Relaxed structures from a DFT study of the midpoint of the slip by 1/6[11-2] on (111) in a random fcc Cu0.75Pt0.25 alloy

They can include metastable forms and reference structures, such as a clean host or a free molecule. Learned potentials proposed many of the starting structures, and made any amorphous part.

The alloy (54 Cu and 18 Pt atoms), relaxed in r2SCAN with the slip held at 50% of its length:
72
Lattice="7.8288 -4.5199 0 0 9.0399 0 -0.6524 0.3767 12.8341" pbc="T T T"
Cu 7.143 3.389 1.103
Pt 4.621 -1.124 1.228
Pt 0.597 1.104 1.16
Cu 5.885 1.172 1.155
Pt 1.995 3.437 1.205
Cu 4.613 3.429 1.206
Cu 0.657 5.632 1.246
Cu 5.84 5.627 1.228
Cu 7.19 -1.103 1.266
Cu 3.307 1.182 1.256
Cu 3.284 5.64 1.272
Cu 1.919 7.843 1.28
Pt 7.209 1.936 3.244
Cu 7.172 -2.621 3.348
Cu 5.881 -0.378 3.336
Cu 0.607 -0.302 3.332
Cu 0.694 4.121 3.346
Cu 5.885 4.218 3.337
Cu 1.998 6.348 3.343
Pt 3.199 -0.369 3.373
Cu 1.911 1.92 3.379
Pt 4.535 1.985 3.377
Cu 3.273 4.193 3.375
Cu 4.612 6.375 3.365
Cu 5.919 -1.951 5.442
Pt 7.194 0.311 5.413
Cu 7.174 -4.087 5.455
Cu 1.955 0.438 5.495
Cu 4.532 0.387 5.493
Cu 0.7 2.603 5.451
Cu 3.244 2.66 5.514
Cu 5.854 2.688 5.488
Cu 4.597 4.844 5.472
Cu 2.004 4.853 5.492
Pt 3.356 7.084 5.541
Pt 0.688 7.219 5.457
Cu 4.582 -1.173 7.623
Pt 7.231 -1.204 7.609
Cu 1.958 -1.13 7.596
Cu 0.697 1.131 7.567
Cu 3.22 1.16 7.568
Pt 5.785 1.154 7.62
Cu 2 3.429 7.575
Cu 4.512 3.428 7.621
Cu 5.808 5.649 7.592
Cu 0.677 5.663 7.62
Pt 7.153 3.489 7.655
Cu 3.261 5.615 7.651
Cu 7.142 -2.713 9.738
Pt 3.231 -0.404 9.674
Cu 7.155 1.89 9.739
Pt 1.935 1.978 9.706
Cu 0.687 4.216 9.743
Cu 3.276 4.187 9.739
Cu 4.593 6.332 9.714
Cu 1.936 6.371 9.693
Cu 0.619 8.678 9.744
Pt 5.931 -0.42 9.845
Cu 4.546 1.924 9.773
Cu 5.816 4.136 9.751
Cu 5.81 2.609 11.824
Cu 0.603 2.678 11.801
Cu 1.962 4.851 11.806
Cu 7.108 4.856 11.785
Pt 3.328 7.002 11.845
Cu 5.932 -1.955 11.949
Cu 7.164 0.332 11.947
Cu 4.573 0.399 11.865
Cu 3.273 2.67 11.904
Cu 4.61 4.804 11.859
Pt 0.558 7.091 11.869
Pt 1.921 0.416 11.952

The alloy (54 Cu and 18 Pt atoms), relaxed in r2SCAN with the slip held at 50% of its length:
72
Lattice="7.8288 -4.5199 0 0 9.0399 0 0 -0.7533 12.8364" pbc="T T T"
Cu 6.518 0.801 1.015
Pt 5.302 -1.473 1.124
Cu 3.894 0.771 1.116
Cu 1.345 5.279 1.054
Cu 2.562 7.488 1.108
Cu 6.508 -3.824 1.201
Cu 5.248 3.006 1.185
Cu 7.774 2.956 1.161
Cu 0.027 3.073 1.169
Pt 2.667 3.089 1.179
Cu 3.981 5.287 1.179
Pt 1.226 0.735 1.26
Pt 0.04 5.32 3.176
Pt 3.833 -1.535 3.324
Cu 6.53 -1.53 3.34
Pt 5.2 0.839 3.291
Cu 1.331 2.952 3.341
Cu 2.638 5.188 3.266
Cu 1.257 7.679 3.281
Cu 7.789 -3.729 3.443
Cu 2.613 0.818 3.406
Cu 3.955 3.067 3.405
Cu 6.538 3.108 3.356
Cu 5.252 5.25 3.352
Cu 5.177 -0.744 5.445
Cu 6.502 1.547 5.445
Pt 0.019 3.703 5.393
Pt 1.328 6.096 5.393
Cu 6.552 -3.077 5.475
Cu 2.612 -0.7 5.471
Cu 1.37 1.473 5.468
Cu 3.93 1.532 5.49
Cu 2.653 3.722 5.471
Cu 5.258 3.722 5.495
Pt 3.986 5.953 5.511
Cu 0.001 8.343 5.472
Cu 3.863 0.044 7.534
Cu 5.233 -2.313 7.587
Cu 1.349 -0.004 7.562
Pt 6.421 0.019 7.585
Pt 0.062 2.19 7.607
Cu 2.662 2.312 7.559
Cu 5.172 2.302 7.621
Pt 7.801 2.344 7.629
Cu 1.329 4.536 7.585
Cu 3.919 4.491 7.636
Cu 6.474 4.516 7.615
Cu 2.597 6.772 7.555
Pt 3.88 -1.533 9.618
Cu 7.789 0.748 9.699
Pt 2.589 0.867 9.688
Cu 1.334 3.083 9.742
Cu 3.939 3.061 9.731
Cu 2.591 5.231 9.66
Cu 5.241 5.197 9.714
Cu 1.257 7.552 9.708
Cu 7.808 -3.842 9.768
Pt 6.567 -1.558 9.807
Cu 5.209 0.797 9.755
Cu 6.491 3.014 9.776
Cu 5.219 -0.725 11.839
Cu 6.468 1.508 11.842
Cu 2.611 3.708 11.809
Pt 3.945 5.905 11.824
Pt 1.199 5.954 11.797
Cu 6.58 -3.11 11.887
Cu 7.816 -0.812 11.882
Pt 2.58 -0.725 11.854
Cu 1.272 1.527 11.88
Cu 3.961 1.537 11.857
Cu 5.247 3.692 11.88
Cu 7.771 3.733 11.885

The alloy (54 Cu and 18 Pt atoms), relaxed in r2SCAN with the slip held at 50% of its length:
72
Lattice="7.8288 -4.5199 0 0 9.0399 0 0.6524 0.3767 12.8343" pbc="T T T"
Cu 3.938 0.776 1.124
Cu 6.545 0.792 1.111
Cu 5.254 3.02 1.103
Cu 7.761 3.028 1.067
Pt 2.664 3.064 1.131
Cu 6.491 5.233 1.136
Cu 1.315 5.256 1.105
Cu 2.565 7.483 1.125
Pt 5.317 -1.498 1.152
Cu 7.851 -1.465 1.163
Pt 1.209 0.765 1.154
Cu 3.969 5.254 1.163
Pt 7.9 1.585 3.175
Cu 1.351 3.748 3.234
Cu 6.532 3.837 3.239
Cu 2.656 5.939 3.198
Cu 1.237 8.386 3.219
Cu 7.788 -2.969 3.289
Pt 3.814 -0.785 3.257
Cu 6.568 -0.729 3.337
Cu 2.561 1.538 3.293
Pt 5.19 1.582 3.298
Cu 3.952 3.813 3.297
Cu 5.257 6.002 3.264
Pt 1.976 7.203 5.337
Cu 0.657 0.417 5.419
Cu 2.021 2.611 5.441
Cu 7.109 2.654 5.425
Pt 0.648 4.801 5.397
Cu 5.896 4.853 5.443
Cu 7.231 -1.965 5.461
Pt 4.681 -1.922 5.511
Cu 3.295 0.448 5.46
Cu 5.837 0.39 5.482
Cu 4.559 2.681 5.51
Cu 3.306 4.878 5.465
Cu 3.247 -1.137 7.533
Cu 1.994 1.12 7.531
Cu 4.516 1.174 7.536
Cu 7.123 -3.403 7.578
Cu 5.905 -1.187 7.598
Pt 7.081 1.152 7.604
Pt 0.724 3.314 7.615
Cu 5.82 3.437 7.597
Cu 3.307 3.455 7.551
Cu 4.57 5.632 7.618
Cu 1.972 5.668 7.567
Pt 0.626 7.984 7.591
Pt 4.542 -0.405 9.61
Cu 5.893 -2.711 9.702
Cu 1.913 -0.37 9.686
Cu 0.621 1.799 9.74
Cu 5.856 1.927 9.748
Pt 3.229 1.989 9.663
Cu 7.138 4.134 9.737
Cu 1.99 4.227 9.733
Cu 4.584 4.189 9.706
Cu 0.624 6.41 9.699
Cu 3.249 6.368 9.651
Pt 7.229 -0.423 9.817
Pt 3.251 0.404 11.836
Cu 7.123 2.615 11.829
Cu 1.913 2.675 11.823
Cu 4.611 2.663 11.822
Cu 3.256 4.846 11.801
Cu 5.892 4.818 11.83
Cu 8.416 4.863 11.816
Pt 4.604 7.037 11.832
Pt 1.865 7.075 11.807
Cu 7.226 -1.973 11.875
Cu 5.884 0.4 11.865
Cu 0.629 4.85 11.905

The alloy (54 Cu and 18 Pt atoms), relaxed in r2SCAN with the slip held at 50% of its length:
72
Lattice="7.8288 -4.5199 0 0 9.0399 0 -0.6524 0.3767 12.8308" pbc="T T T"
Cu 6.538 0.794 1.049
Pt 5.308 -1.507 1.118
Cu 3.928 0.773 1.093
Cu 5.254 3.046 1.061
Cu 7.764 3.027 1.056
Cu 0.028 3.051 1.144
Pt 2.661 3.061 1.149
Cu 6.501 5.247 1.113
Cu 1.329 5.252 1.1
Cu 2.559 7.475 1.129
Pt 1.219 0.747 1.189
Cu 3.96 5.261 1.166
Pt 0.049 6.057 3.133
Pt 3.839 -0.765 3.243
Cu 6.541 -0.748 3.236
Pt 5.176 1.597 3.212
Cu 6.539 3.841 3.203
Cu 5.268 -3.036 3.253
Cu 1.262 -0.705 3.274
Cu 2.566 1.545 3.328
Cu -0.019 1.558 3.29
Cu 1.348 3.756 3.267
Cu 3.941 3.828 3.289
Cu 2.637 5.979 3.251
Cu 6.569 -2.315 5.348
Cu 5.172 -0.009 5.333
Cu 0.013 0.081 5.308
Cu 6.496 2.301 5.295
Pt 0.013 4.471 5.344
Cu 2.6 0.049 5.412
Cu 1.352 2.25 5.414
Cu 3.919 2.274 5.415
Cu 2.668 4.475 5.402
Cu 5.292 4.461 5.359
Pt 4.005 6.686 5.434
Pt 1.29 6.845 5.425
Cu 0.708 1.098 7.526
Cu 3.212 1.188 7.528
Pt 5.791 1.16 7.496
Cu 1.994 3.435 7.544
Pt 7.178 3.463 7.507
Cu 5.784 5.649 7.539
Pt 7.23 -1.232 7.605
Cu 2 -1.138 7.576
Cu 4.574 -1.148 7.568
Cu 4.508 3.453 7.565
Cu 0.677 5.641 7.627
Cu 3.229 5.642 7.632
Pt 3.242 -0.392 9.624
Cu 7.14 -2.723 9.727
Cu 4.561 1.93 9.695
Cu 7.143 1.898 9.656
Pt 1.922 1.985 9.667
Cu 5.846 4.134 9.679
Cu 0.678 4.206 9.741
Cu 3.279 4.18 9.698
Cu 4.588 6.336 9.68
Cu 1.946 6.358 9.667
Cu 0.601 8.658 9.666
Pt 5.921 -0.397 9.773
Cu 5.921 -1.958 11.836
Pt 1.934 0.395 11.834
Cu 4.58 0.408 11.836
Cu 5.818 2.627 11.784
Cu 0.612 2.661 11.837
Cu 3.306 2.663 11.806
Cu 1.955 4.836 11.804
Cu 4.598 4.827 11.794
Cu 7.116 4.87 11.803
Pt 3.292 7.034 11.819
Pt 0.551 7.067 11.79
Cu 7.157 0.323 11.874

The alloy (54 Cu and 18 Pt atoms), relaxed in r2SCAN with the slip held at 50% of its length:
72
Lattice="7.8288 -4.5199 0 0 9.0399 0 0 -0.7533 12.8385" pbc="T T T"
Cu 6.529 0.789 1.047
Cu 6.507 -3.8 1.097
Pt 5.314 -1.516 1.083
Pt 1.23 0.746 1.142
Cu 3.943 0.786 1.08
Cu 0.026 3.041 1.104
Cu 5.25 3.045 1.079
Cu 7.761 3.03 1.052
Pt 2.652 3.067 1.122
Cu 1.312 5.254 1.091
Cu 3.954 5.262 1.141
Cu 2.574 7.484 1.101
Pt 0.035 6.059 3.127
Cu 5.262 -3.043 3.23
Pt 3.86 -0.751 3.209
Cu 6.542 -0.757 3.204
Cu 1.262 -0.693 3.238
Pt 5.183 1.606 3.248
Cu 1.345 3.753 3.236
Cu 6.533 3.842 3.225
Cu 2.64 5.977 3.209
Cu 7.812 -2.978 3.257
Cu 2.578 1.546 3.279
Cu 3.926 3.826 3.279
Cu 7.823 -4.459 5.33
Cu 6.563 -2.319 5.309
Cu 1.375 2.236 5.327
Pt 0.017 4.451 5.303
Pt 1.313 6.844 5.347
Pt 3.989 -2.335 5.389
Cu 5.193 0.011 5.356
Cu 2.629 0.053 5.351
Cu 3.91 2.281 5.423
Cu 6.5 2.307 5.378
Cu 2.656 4.465 5.415
Cu 5.249 4.472 5.361
Cu 6.444 -3.735 7.444
Cu 2.587 -1.493 7.444
Cu 5.244 -1.536 7.428
Cu 3.903 0.739 7.449
Cu 1.358 0.754 7.38
Pt 6.448 0.772 7.538
Pt 0.079 2.931 7.471
Cu 5.165 3.062 7.527
Cu 3.899 5.248 7.541
Cu 1.318 5.284 7.52
Cu 2.66 2.994 7.558
Pt 7.779 3.148 7.555
Cu 7.803 -3.828 9.596
Pt 3.893 -1.561 9.569
Pt 2.578 0.873 9.62
Cu 2.597 5.212 9.648
Pt 6.555 -1.515 9.723
Cu 5.189 0.797 9.75
Cu 7.816 0.787 9.684
Cu 6.481 2.98 9.744
Cu 1.318 3.092 9.738
Cu 3.933 3.068 9.719
Cu 5.257 5.187 9.656
Cu 1.274 7.523 9.687
Cu 6.578 -3.09 11.786
Pt 2.612 -0.727 11.8
Cu 5.231 -0.735 11.82
Cu 1.261 1.526 11.793
Cu 3.951 1.538 11.811
Cu 6.468 1.494 11.815
Cu 2.592 3.709 11.8
Cu 5.244 3.695 11.821
Cu 7.776 3.749 11.781
Pt 1.212 5.941 11.801
Pt 3.952 5.897 11.792
Cu 7.793 -0.805 11.856

The alloy (54 Cu and 18 Pt atoms), relaxed in r2SCAN with the slip held at 50% of its length:
72
Lattice="7.8288 -4.5199 0 0 9.0399 0 0.6524 0.3767 12.8395" pbc="T T T"
Cu 6.54 0.785 1.03
Cu 5.255 3.043 1.044
Cu 7.775 3.016 1.031
Cu 1.307 5.253 1.039
Pt 5.307 -1.513 1.101
Cu 7.858 -1.469 1.107
Cu 3.931 0.792 1.073
Pt 2.66 3.079 1.088
Cu 6.503 5.225 1.112
Cu 3.956 5.269 1.106
Cu 2.563 7.476 1.076
Pt 1.226 0.75 1.153
Pt 7.872 1.526 3.105
Cu 6.535 -0.76 3.211
Pt 3.842 -0.739 3.204
Pt 5.187 1.604 3.213
Cu 1.346 3.75 3.214
Cu 3.941 3.831 3.233
Cu 6.54 3.831 3.215
Cu 2.649 5.98 3.173
Cu 5.264 6 3.228
Cu 1.254 8.343 3.232
Cu 7.805 -2.979 3.27
Cu 2.573 1.561 3.268
Cu 6.567 -2.327 5.34
Pt 7.845 -0.078 5.297
Cu 2.61 0.059 5.35
Cu 1.356 2.228 5.337
Cu 6.503 2.294 5.347
Cu 2.659 4.483 5.339
Cu 5.253 4.474 5.339
Cu 7.824 4.568 5.339
Pt 1.332 6.83 5.321
Cu 5.185 0.022 5.354
Cu 3.907 2.294 5.366
Pt 4.004 6.722 5.379
Cu 1.338 0.747 7.424
Cu 3.871 0.801 7.415
Cu 2.651 3.063 7.422
Cu 2.6 7.535 7.427
Pt 7.89 -1.581 7.512
Cu 5.247 -1.55 7.47
Pt 6.443 0.773 7.517
Cu 5.17 3.049 7.48
Pt 7.794 3.097 7.524
Cu 3.914 5.242 7.48
Cu 1.327 5.285 7.493
Cu 6.466 5.267 7.471
Pt 3.862 -0.795 9.481
Pt 2.552 1.603 9.544
Cu 5.21 5.946 9.546
Cu 2.628 5.98 9.526
Cu 7.767 -3.095 9.647
Cu 6.465 3.75 9.643
Cu 3.932 3.796 9.566
Cu 1.367 3.851 9.633
Cu 1.251 8.321 9.596
Cu 5.205 1.534 9.665
Cu 7.87 1.547 9.669
Pt 6.587 -0.784 9.754
Cu 3.235 4.839 11.725
Pt 1.854 7.047 11.735
Pt 4.627 -1.978 11.769
Cu 8.399 0.292 11.786
Pt 3.271 0.407 11.806
Cu 7.114 2.628 11.79
Cu 1.939 2.662 11.813
Cu 4.6 2.685 11.755
Cu 5.89 4.838 11.782
Cu 0.606 9.373 11.801
Cu 7.258 -1.994 11.875
Cu 5.876 0.434 11.859

The alloy (54 Cu and 18 Pt atoms), relaxed in r2SCAN with the slip held at 50% of its length:
72
Lattice="7.8291 -4.5202 0 0 9.0403 0 -0.6524 0.3767 12.8308" pbc="T T T"
Pt 1.951 3.293 1.124
Cu 7.121 -1.144 1.216
Pt 1.934 -1.016 1.164
Cu 3.339 1.12 1.176
Cu 0.549 1.156 1.202
Cu 4.61 3.374 1.188
Cu 3.248 5.617 1.236
Pt 0.529 5.681 1.171
Cu 5.837 5.661 1.192
Cu 4.605 -1.117 1.311
Cu 5.831 1.17 1.342
Cu 7.123 3.486 1.282
Cu 7.22 -2.629 3.323
Cu 5.946 -0.352 3.33
Cu 3.258 -0.328 3.314
Cu 1.939 1.843 3.31
Cu 4.591 1.873 3.339
Cu 0.638 4.12 3.321
Pt 3.305 4.105 3.332
Pt 4.655 -2.599 3.381
Cu 0.62 -0.307 3.36
Cu 7.12 1.916 3.379
Cu 5.913 4.157 3.353
Pt 1.928 6.442 3.383
Pt 4.59 0.306 5.409
Cu 1.924 0.392 5.449
Cu 7.211 0.351 5.427
Cu 0.637 2.612 5.398
Cu 7.154 -4.096 5.473
Cu 5.908 -1.93 5.466
Pt 3.228 2.66 5.508
Cu 5.856 2.706 5.462
Cu 1.931 4.9 5.507
Cu 4.581 4.918 5.534
Cu 3.253 7.134 5.537
Pt 0.59 7.207 5.543
Pt 7.199 -1.223 7.528
Cu 4.541 -1.202 7.602
Cu 0.629 1.072 7.588
Pt 5.936 1.222 7.604
Cu 1.982 3.399 7.607
Cu 4.578 3.448 7.644
Cu 0.696 5.643 7.593
Cu 3.295 5.621 7.593
Cu 5.851 5.608 7.617
Cu 1.951 7.904 7.612
Pt 3.207 1.091 7.687
Cu 7.163 3.467 7.652
Cu 7.182 -2.729 9.728
Cu 0.641 -0.357 9.722
Pt 0.725 4.073 9.749
Cu 3.326 4.114 9.733
Cu 5.888 4.137 9.73
Cu 4.597 6.318 9.724
Pt 1.993 6.418 9.689
Cu 3.238 -0.385 9.783
Pt 5.833 -0.449 9.76
Cu 1.955 1.842 9.758
Cu 4.557 1.919 9.769
Cu 7.194 1.913 9.755
Cu 1.928 0.434 11.794
Cu 0.616 2.56 11.809
Cu 1.968 4.897 11.846
Cu 0.658 7.192 11.801
Cu 7.223 -4.126 11.86
Cu 5.922 -1.948 11.889
Cu 7.19 0.319 11.852
Cu 3.202 2.701 11.856
Pt 5.889 2.711 11.907
Cu 4.6 4.898 11.852
Pt 3.298 7.113 11.942
Pt 4.525 0.43 11.977

The alloy (54 Cu and 18 Pt atoms), relaxed in r2SCAN with the slip held at 50% of its length:
72
Lattice="7.8291 -4.5202 0 0 9.0403 0 0 -0.7534 12.8425" pbc="T T T"
Pt 2.564 2.954 1.033
Cu 6.541 -3.759 1.062
Cu 7.771 -1.542 1.109
Cu 1.234 0.778 1.113
Cu 5.258 3.047 1.105
Cu 3.915 5.212 1.105
Pt 1.168 5.294 1.067
Cu 5.242 -1.542 1.221
Pt 2.587 -1.4 1.248
Cu 3.945 0.813 1.229
Cu 6.477 0.766 1.232
Cu 7.803 3.1 1.184
Cu 6.6 -1.461 3.305
Cu 2.566 0.706 3.293
Cu 0.035 0.756 3.291
Cu 1.284 3.004 3.309
Pt 3.964 2.965 3.29
Cu 6.559 3.009 3.339
Pt 2.589 5.329 3.33
Pt 5.311 5.333 3.29
Cu 3.935 -1.449 3.379
Cu 5.257 0.719 3.356
Cu 7.787 0.774 3.369
Cu 1.246 7.598 3.412
Cu 6.55 -3.066 5.424
Pt 5.258 -0.825 5.433
Cu 1.279 1.48 5.373
Cu 6.512 1.578 5.45
Cu 0.037 3.74 5.413
Cu 2.579 -0.737 5.47
Pt 3.874 1.535 5.485
Cu 2.587 3.776 5.472
Cu 5.225 3.799 5.484
Cu 7.797 3.813 5.474
Cu 3.912 6 5.505
Pt 1.254 6.069 5.535
Pt 0.013 2.16 7.498
Cu 5.185 -2.337 7.588
Cu 1.284 -0.056 7.589
Pt 6.602 0.104 7.595
Cu 2.625 2.262 7.586
Cu 5.23 2.322 7.614
Cu 1.356 4.5 7.573
Cu 3.94 4.488 7.565
Cu 6.495 4.477 7.586
Cu 2.607 6.776 7.607
Cu 0 6.862 7.642
Pt 3.863 -0.029 7.688
Pt 6.485 -1.576 9.731
Cu -0.001 0.669 9.707
Pt 1.368 2.935 9.73
Cu 3.972 2.977 9.7
Cu 6.542 3.014 9.698
Cu 5.246 5.186 9.695
Cu 0.041 5.312 9.733
Pt 2.638 5.282 9.675
Cu 1.3 7.56 9.74
Cu 3.88 -1.507 9.783
Cu 2.601 0.696 9.781
Cu 5.228 0.787 9.75
Cu 7.81 -0.783 11.823
Cu 0.022 -0.706 11.827
Cu 1.25 1.447 11.817
Cu 3.911 1.529 11.8
Cu 2.616 3.733 11.816
Cu 5.243 3.759 11.818
Cu 1.322 6.098 11.842
Cu 6.545 -3.064 11.866
Cu 2.582 -0.705 11.888
Pt 6.58 1.583 11.865
Pt 3.94 5.971 11.893
Pt 5.196 -0.721 11.956

The alloy (54 Cu and 18 Pt atoms), relaxed in r2SCAN with the slip held at 50% of its length:
72
Lattice="7.8291 -4.5202 0 0 9.0403 0 0.6524 0.3767 12.838" pbc="T T T"
Cu 5.258 -1.485 1.144
Cu 7.78 -1.545 1.077
Cu 1.217 0.756 1.12
Pt 2.582 2.918 1.051
Cu 5.232 3.035 1.127
Pt 1.194 5.28 1.087
Cu 3.917 5.265 1.132
Cu 6.524 5.28 1.089
Pt 2.588 -1.388 1.193
Cu 3.946 0.774 1.189
Cu 6.487 0.791 1.159
Cu 7.78 3.08 1.178
Cu 6.603 -0.722 3.142
Cu 7.896 -3.017 3.218
Cu 2.598 1.443 3.245
Cu 5.246 1.532 3.203
Cu 1.264 3.722 3.216
Pt 3.916 3.744 3.244
Cu 3.987 -0.692 3.333
Cu 7.751 1.53 3.273
Cu 6.554 3.793 3.262
Pt 2.556 6.044 3.337
Pt 5.34 6.088 3.278
Cu 1.251 8.338 3.316
Cu 7.146 -1.951 5.328
Pt 5.874 0.296 5.333
Cu 1.944 2.613 5.334
Cu 7.185 2.714 5.417
Cu 0.689 4.877 5.355
Cu 4.535 -1.928 5.51
Cu 0.629 0.44 5.457
Cu 3.225 0.402 5.459
Pt 4.571 2.66 5.506
Cu 3.259 4.896 5.538
Cu 5.884 4.908 5.508
Pt 1.923 7.233 5.574
Pt 0.665 3.29 7.44
Cu 5.847 -1.202 7.536
Pt 7.242 1.222 7.528
Cu 7.15 -3.421 7.574
Cu 3.259 -1.128 7.63
Cu 1.939 1.075 7.576
Cu 3.284 3.379 7.588
Cu 5.893 3.454 7.627
Cu 1.994 5.628 7.578
Cu 4.595 5.622 7.581
Cu 0.636 8.001 7.647
Pt 4.526 1.087 7.674
Cu 5.9 -2.719 9.679
Cu 1.948 -0.351 9.736
Pt 7.148 -0.447 9.682
Cu 0.661 1.803 9.688
Cu 5.888 1.924 9.712
Pt 2.018 4.055 9.718
Cu 4.625 4.111 9.706
Cu 7.195 4.164 9.697
Cu 0.674 6.439 9.702
Pt 3.275 6.403 9.677
Cu 4.535 -0.392 9.758
Cu 3.263 1.825 9.762
Cu 7.206 -1.934 11.836
Cu 0.669 0.426 11.831
Cu 1.914 2.574 11.814
Cu 4.561 2.657 11.79
Pt 7.215 2.725 11.841
Cu 0.644 4.873 11.81
Cu 3.27 4.852 11.826
Cu 5.891 4.894 11.831
Cu 1.964 7.218 11.837
Pt 4.6 -1.943 11.866
Cu 3.23 0.426 11.859
Pt 5.855 0.413 11.891

The alloy (54 Cu and 18 Pt atoms), relaxed in r2SCAN with the slip held at 50% of its length:
72
Lattice="7.8291 -4.5202 0 0 9.0403 0 -0.6524 0.3767 12.8452" pbc="T T T"
Cu 6.533 -3.765 1.065
Cu 5.257 -1.483 1.127
Pt 2.575 -1.387 1.126
Cu 1.219 0.77 1.116
Pt 2.584 2.929 1.059
Cu -0.052 2.985 1.101
Cu 5.243 3.015 1.106
Cu 3.923 5.248 1.093
Pt 1.19 5.277 1.068
Cu -0.043 7.599 1.132
Cu 3.935 0.785 1.18
Cu 6.483 0.788 1.166
Pt 5.317 -2.971 3.217
Cu 3.916 -0.71 3.234
Cu 6.582 -0.718 3.186
Cu 0.052 1.523 3.229
Cu 5.244 1.489 3.239
Cu 1.282 3.737 3.242
Pt 3.971 3.73 3.231
Cu 6.573 3.78 3.215
Cu -0.055 6.056 3.24
Cu 1.262 -0.686 3.266
Cu 2.573 1.482 3.271
Pt 2.586 6.051 3.287
Cu 6.561 -2.322 5.31
Pt 5.254 -0.089 5.323
Cu -0.022 0.05 5.342
Cu 6.513 2.314 5.299
Cu 0.036 4.514 5.294
Cu 2.57 0.016 5.36
Cu 1.251 2.263 5.396
Pt 3.876 2.294 5.435
Cu 2.58 4.529 5.405
Cu 5.244 4.536 5.41
Cu 3.927 6.744 5.424
Pt 1.245 6.833 5.44
Pt 7.208 -1.209 7.455
Cu 2.007 3.381 7.532
Cu 7.215 3.428 7.503
Cu 3.285 5.631 7.548
Cu 4.533 -1.197 7.586
Cu 0.616 1.071 7.569
Pt 5.904 1.245 7.558
Cu 4.577 3.472 7.615
Cu 0.694 5.609 7.567
Cu 5.869 5.615 7.552
Cu 1.947 7.914 7.606
Pt 3.175 1.087 7.67
Cu 5.91 4.145 9.642
Cu 7.183 -2.712 9.693
Cu 0.634 -0.356 9.697
Pt 5.847 -0.443 9.699
Cu 4.56 1.923 9.714
Cu 7.206 1.921 9.684
Pt 0.725 4.056 9.715
Cu 3.32 4.115 9.685
Cu 4.604 6.31 9.661
Pt 1.975 6.407 9.658
Cu 3.223 -0.381 9.757
Cu 1.943 1.83 9.766
Cu 7.198 -4.097 11.81
Cu 5.905 -1.932 11.842
Cu 1.918 0.431 11.833
Cu 7.165 0.351 11.811
Cu 0.605 2.584 11.826
Cu 3.248 2.666 11.788
Pt 5.91 2.72 11.815
Cu 1.968 4.853 11.819
Cu 4.598 4.887 11.805
Pt 3.306 7.09 11.841
Cu 0.655 7.208 11.802
Pt 4.543 0.418 11.897

The alloy (54 Cu and 18 Pt atoms), relaxed in r2SCAN with the slip held at 50% of its length:
72
Lattice="7.8291 -4.5202 0 0 9.0403 0 0 -0.7534 12.8326" pbc="T T T"
Cu 6.531 -3.768 1.049
Pt 2.579 2.935 1.044
Cu 5.258 -1.491 1.103
Cu 7.771 -1.54 1.087
Pt 2.584 -1.393 1.114
Cu 1.225 0.767 1.106
Cu 5.242 3.025 1.112
Pt 1.183 5.28 1.056
Cu 3.919 5.256 1.067
Cu 3.942 0.785 1.16
Cu 6.479 0.781 1.164
Cu 7.792 3.083 1.155
Pt 5.31 -2.972 3.199
Cu 3.926 -0.708 3.217
Cu 6.576 -0.719 3.179
Cu 0.041 1.511 3.204
Cu 2.592 1.467 3.229
Cu 5.26 1.504 3.229
Cu 1.272 3.74 3.22
Pt 3.961 3.733 3.227
Cu 6.576 3.781 3.24
Cu 1.271 -0.682 3.268
Cu 7.77 1.535 3.25
Pt 2.577 6.052 3.275
Cu 6.552 -2.3 5.301
Pt 5.246 -0.057 5.303
Cu 1.298 2.219 5.263
Cu 0.013 4.506 5.296
Cu 7.811 -4.47 5.364
Cu 3.906 -2.28 5.389
Cu 2.585 0.005 5.368
Pt 3.89 2.281 5.416
Cu 6.512 2.321 5.363
Cu 2.565 4.512 5.39
Cu 5.243 4.549 5.39
Pt 1.243 6.835 5.429
Pt 0.044 2.928 7.349
Cu 5.193 -1.579 7.425
Cu 3.951 5.261 7.412
Cu 6.513 -3.78 7.47
Cu 1.298 0.69 7.502
Pt 6.573 0.844 7.55
Cu 2.643 3.047 7.498
Cu 5.238 3.103 7.53
Cu 7.819 3.106 7.536
Cu 1.312 5.251 7.452
Cu 2.589 -1.59 7.552
Pt 3.856 0.687 7.615
Pt 6.484 -1.566 9.631
Cu 3.895 -1.427 9.644
Cu 5.257 5.165 9.613
Pt 2.651 5.303 9.583
Cu 7.821 -3.86 9.655
Pt 1.359 2.928 9.705
Cu 3.957 2.951 9.672
Cu 6.555 2.989 9.657
Cu 0.058 5.285 9.72
Cu 1.294 7.554 9.706
Cu 2.563 0.69 9.773
Cu 5.237 0.802 9.751
Cu 6.552 -3.06 11.798
Cu 7.808 -0.792 11.79
Cu 2.576 -0.703 11.815
Cu 1.247 1.453 11.809
Cu 3.898 1.534 11.784
Pt 6.573 1.59 11.839
Cu 2.62 3.74 11.784
Cu 5.243 3.759 11.776
Pt 3.958 5.974 11.783
Cu 1.323 6.074 11.784
Cu 0.022 8.331 11.801
Pt 5.198 -0.719 11.866
